Relaxed structures: P63/mmc Mg(0001) on Pm-3m SrHg(110)

10 cells of Mg(0001) on 4 of SrHg(110), with [1-100] along [1-10]; the film is strained by +2.6% and +0.5% in the plane and −0.7% along its normal. The learned potential PET-MAD placed the film on the substrate, for up to three pairs of terminations. DFT then relaxed up to 6 Å on each side of the interface, with the rest of the substrate held and the rest of the film rigid, and the same atoms of each slab alone.

The interface (Hg20Mg50Sr20), relaxed in r2SCAN+rVV10:
90
Lattice="0 5.5842 0 -15.7945 0 0 0 0 38.4" pbc="T T F"
Sr -11.849 5.582 7.079
Sr -7.901 5.582 7.079
Sr -3.952 5.582 7.079
Sr -0.003 5.582 7.079
Hg -13.828 2.789 7.255
Hg -9.88 2.789 7.255
Hg -5.931 2.789 7.255
Hg -1.982 2.789 7.255
Hg -13.821 0.002 9.848
Hg -9.873 0.002 9.848
Hg -5.924 0.002 9.848
Hg -1.975 0.002 9.848
Sr -11.846 2.791 9.939
Sr -7.897 2.791 9.939
Sr -3.949 2.791 9.939
Sr 0 2.791 9.939
Sr -11.846 0 12.693
Sr -7.897 0 12.693
Sr -3.949 0 12.693
Sr 0 0 12.693
Hg -13.82 2.792 12.693
Hg -9.872 2.792 12.693
Hg -5.923 2.792 12.693
Hg -1.974 2.792 12.693
Hg -9.879 0.003 15.371
Hg -5.919 0.003 15.371
Hg -13.809 5.563 15.367
Hg -1.987 5.564 15.367
Sr -7.898 2.809 15.529
Sr -0.004 2.755 15.524
Sr -11.848 2.783 15.552
Sr -3.953 2.783 15.552
Sr -7.897 0.077 18.079
Sr 0.001 5.492 18.062
Sr -11.841 5.574 18.107
Sr -3.951 5.581 18.11
Hg -13.853 2.716 18.559
Hg -1.942 2.716 18.565
Hg -9.841 2.848 18.576
Hg -5.96 2.848 18.576
Mg -15.778 1.667 20.949
Mg -9.518 1.206 21.015
Mg -6.25 1.198 21.013
Mg -12.685 1.485 21.046
Mg -7.883 3.896 20.955
Mg -10.997 4.071 21.045
Mg -4.765 4.055 21.041
Mg -1.604 4.345 20.989
Mg -14.162 4.354 20.987
Mg -3.076 1.468 21.052
Mg -15.782 5.213 23.533
Mg -11.024 2.304 23.596
Mg -7.883 2.254 23.575
Mg -4.743 2.298 23.596
Mg -14.198 2.402 23.582
Mg -1.567 2.4 23.584
Mg -12.593 5.144 23.571
Mg -9.438 5.057 23.593
Mg -6.326 5.053 23.592
Mg -3.175 5.138 23.572
Mg -15.784 1.365 26.147
Mg -12.625 1.365 26.147
Mg -9.466 1.365 26.147
Mg -6.307 1.365 26.147
Mg -3.148 1.365 26.147
Mg -14.204 4.157 26.147
Mg -11.045 4.157 26.147
Mg -7.886 4.157 26.147
Mg -4.728 4.157 26.147
Mg -1.569 4.157 26.147
Mg -14.203 2.32 28.725
Mg -11.044 2.32 28.725
Mg -7.885 2.32 28.725
Mg -4.726 2.32 28.725
Mg -1.567 2.32 28.725
Mg -15.783 5.112 28.725
Mg -12.624 5.112 28.725
Mg -9.465 5.112 28.725
Mg -6.306 5.112 28.725
Mg -3.147 5.112 28.725
Mg -15.784 1.366 31.321
Mg -12.625 1.366 31.321
Mg -9.466 1.366 31.321
Mg -6.307 1.366 31.321
Mg -3.148 1.366 31.321
Mg -14.204 4.158 31.321
Mg -11.045 4.158 31.321
Mg -7.886 4.158 31.321
Mg -4.727 4.158 31.321
Mg -1.569 4.158 31.321

The strained slab of P63/mmc Mg(0001) alone (Mg50), relaxed in r2SCAN+rVV10:
50
Lattice="0 5.5842 0 -15.7945 0 0 0 0 24" pbc="T T F"
Mg -15.781 1.371 6.831
Mg -12.624 1.369 6.83
Mg -9.465 1.37 6.832
Mg -6.308 1.368 6.829
Mg -3.146 1.369 6.832
Mg -14.201 4.16 6.832
Mg -11.044 4.163 6.829
Mg -7.886 4.16 6.83
Mg -4.726 4.16 6.829
Mg -1.567 4.162 6.834
Mg -14.202 2.329 9.426
Mg -11.043 2.331 9.423
Mg -7.884 2.327 9.426
Mg -4.726 2.327 9.422
Mg -1.566 2.328 9.425
Mg -15.783 5.122 9.424
Mg -12.623 5.124 9.425
Mg -9.462 5.122 9.424
Mg -6.305 5.119 9.424
Mg -3.148 5.118 9.426
Mg -15.784 1.365 11.997
Mg -12.625 1.365 11.997
Mg -9.466 1.365 11.997
Mg -6.307 1.365 11.997
Mg -3.148 1.365 11.997
Mg -14.204 4.157 11.997
Mg -11.045 4.157 11.997
Mg -7.886 4.157 11.997
Mg -4.728 4.157 11.997
Mg -1.569 4.157 11.997
Mg -14.203 2.32 14.576
Mg -11.044 2.32 14.576
Mg -7.885 2.32 14.576
Mg -4.726 2.32 14.576
Mg -1.567 2.32 14.576
Mg -15.783 5.112 14.576
Mg -12.624 5.112 14.576
Mg -9.465 5.112 14.576
Mg -6.306 5.112 14.576
Mg -3.147 5.112 14.576
Mg -15.784 1.366 17.171
Mg -12.625 1.366 17.171
Mg -9.466 1.366 17.171
Mg -6.307 1.366 17.171
Mg -3.148 1.366 17.171
Mg -14.204 4.158 17.171
Mg -11.045 4.158 17.171
Mg -7.886 4.158 17.171
Mg -4.727 4.158 17.171
Mg -1.569 4.158 17.171
